Relaxed point defects in MgCd4Se5 (I-4)

Each is one defect in a periodic cell, named by the atoms that it adds and removes. Nearby atoms may have rearranged, and its site needn't be the most stable one. Unless it was free, the lattice is the bulk crystal's, which may come from another functional.

One interstitial Br atom (BrCd20Mg5Se25, charge -1), relaxed in r2SCAN+rVV10:
51
Lattice="0 9.5887 0 -9.5887 0 0 -4.7944 4.7944 15.1634" pbc="T T T"
Cd -5.74 1.956 0.024
Cd -7.655 5.807 0.005
Cd -3.788 7.62 0.02
Cd -1.912 3.838 0.053
Mg -9.56 9.589 0.057
Se -7.671 0.915 1.485
Se -9.55 4.814 1.532
Se -1.859 8.653 1.483
Se -3.865 2.947 1.581
Se -5.707 6.68 1.573
Cd -2.832 0.986 2.99
Cd -8.631 2.834 3.001
Mg -4.79 4.808 3.029
Cd -10.531 6.734 3.016
Cd -6.684 8.634 3.046
Se -6.66 3.825 4.427
Se -2.887 5.717 4.445
Se -8.664 7.748 4.541
Se -4.76 9.65 4.509
Se -10.519 1.893 4.575
Cd -7.644 5.747 5.925
Cd -1.914 3.865 6.048
Cd -3.795 7.676 5.96
Mg -9.603 9.588 6.017
Cd -5.723 1.971 6.056
Se -5.724 6.701 7.362
Se -7.707 10.507 7.431
Se -9.529 4.792 7.503
Se -11.474 8.693 7.475
Se -3.872 3.02 7.595
Cd -10.499 6.749 9.002
Cd -12.422 10.645 9.017
Cd -8.671 12.376 9.023
Mg -4.84 4.851 9.134
Cd -6.713 8.712 9.083
Se -12.253 5.617 10.539
Se -6.799 3.651 10.564
Br -5.728 6.679 10.589
Se -4.651 9.75 10.611
Se -10.514 11.446 10.634
Se -8.813 7.821 10.656
Cd -7.723 5.75 12.149
Cd -13.297 7.62 12.139
Mg -9.612 9.638 12.156
Cd -5.729 11.512 12.17
Cd -11.436 13.366 12.153
Se -7.697 10.493 13.634
Se -9.576 4.78 13.732
Se -11.44 8.696 13.665
Se -13.427 12.552 13.714
Se -5.7 6.672 13.875

One interstitial Br atom (BrCd20Mg5Se25, charge +1), loosely relaxed in r2SCAN+rVV10:
51
Lattice="0 9.5887 0 -9.5887 0 0 -4.7944 4.7944 15.1634" pbc="T T T"
Cd -1.861 3.746 0.091
Se -7.569 0.718 1.331
Se -9.483 5.159 1.368
Se -1.822 8.774 1.434
Se -5.547 6.719 1.453
Se -3.847 2.942 1.631
Mg -5.002 4.773 2.979
Cd -6.668 8.484 3.012
Cd -2.956 10.511 3.032
Cd -8.765 2.101 3.091
Se -7.941 4.508 3.125
Cd -1.019 6.905 3.085
Se -2.921 5.675 4.375
Se -8.648 7.817 4.608
Se -4.777 9.446 4.575
Se -10.672 1.726 4.727
Br -6.001 3.85 5.198
Cd -1.906 3.893 6.006
Cd -3.723 7.516 6.075
Cd -7.726 5.927 6.16
Mg -9.565 9.561 6.198
Cd -5.405 11.061 6.497
Se -9.545 4.73 7.571
Se -5.667 6.659 7.646
Se -11.419 8.565 7.589
Se -7.665 10.472 7.623
Se -3.614 2.857 7.777
Mg -4.73 4.756 9.087
Cd -10.459 6.664 9.139
Cd -8.519 12.457 9.143
Cd -6.641 8.57 9.167
Cd -12.231 10.47 9.23
Se -12.464 5.731 10.546
Se -6.579 3.868 10.589
Se -4.688 9.558 10.612
Se -8.584 7.681 10.685
Se -10.333 11.434 10.75
Cd -11.408 3.867 12.048
Cd -7.54 5.765 12.147
Cd -13.327 7.642 12.139
Cd -5.692 11.474 12.084
Mg -9.426 9.545 12.199
Se -13.379 12.554 13.54
Se -9.51 4.826 13.61
Se -11.368 8.651 13.593
Se -5.623 6.689 13.723
Se -7.545 10.469 13.677
Cd -12.226 10.71 14.965
Cd -10.436 6.755 15.146
Cd -8.476 12.503 15.068
Mg -14.32 14.322 15.073

One interstitial Br atom (BrCd20Mg5Se25, atomic moments summing to 0.7 μB), relaxed in r2SCAN+rVV10:
51
Lattice="0 9.5887 0 -9.5887 0 0 -4.7944 4.7944 15.1634" pbc="T T T"
Se -1.914 8.822 1.349
Se -7.707 0.944 1.427
Se -3.882 3.001 1.532
Se -9.548 4.827 1.464
Se -5.746 6.671 1.552
Cd -10.362 6.96 2.763
Cd -2.903 1.054 2.987
Cd -8.556 2.895 2.964
Cd -6.667 8.681 2.988
Mg -4.76 4.841 3.053
Se -2.777 6.033 4.165
Se -10.491 1.9 4.489
Se -6.654 3.866 4.507
Se -8.6 7.759 4.541
Se -4.772 9.634 4.551
Cd -10.955 4.242 5.528
Cd -7.537 5.846 6.041
Cd -3.886 7.605 6.031
Mg -9.711 9.557 5.977
Cd -5.942 11.416 6.086
Br -3.76 4.171 6.691
Se -11.492 8.557 7.482
Se -7.964 10.465 7.527
Se -9.458 4.841 7.558
Se -5.758 6.797 7.712
Se -4.723 11.738 8.46
Mg -4.882 4.726 9.061
Cd -10.565 6.679 9.091
Cd -6.807 8.723 9.141
Cd -8.613 12.453 9.111
Cd -12.317 10.285 9.239
Se -12.56 5.673 10.497
Se -6.786 3.978 10.655
Se -8.738 7.745 10.668
Se -10.511 11.485 10.683
Se -4.85 9.481 10.765
Cd -11.583 3.841 12.107
Mg -9.597 9.613 12.149
Cd -5.794 11.571 12.089
Cd -7.78 5.827 12.197
Cd -3.849 7.521 12.173
Se -11.484 8.653 13.557
Se -7.729 10.559 13.596
Se -9.684 4.795 13.672
Se -5.793 6.696 13.708
Se -13.492 12.524 13.675
Mg -4.782 4.851 15.101
Cd -12.423 10.57 15.091
Cd -10.555 6.78 15.158
Cd -6.723 8.692 15.151
Cd -8.659 12.46 15.161
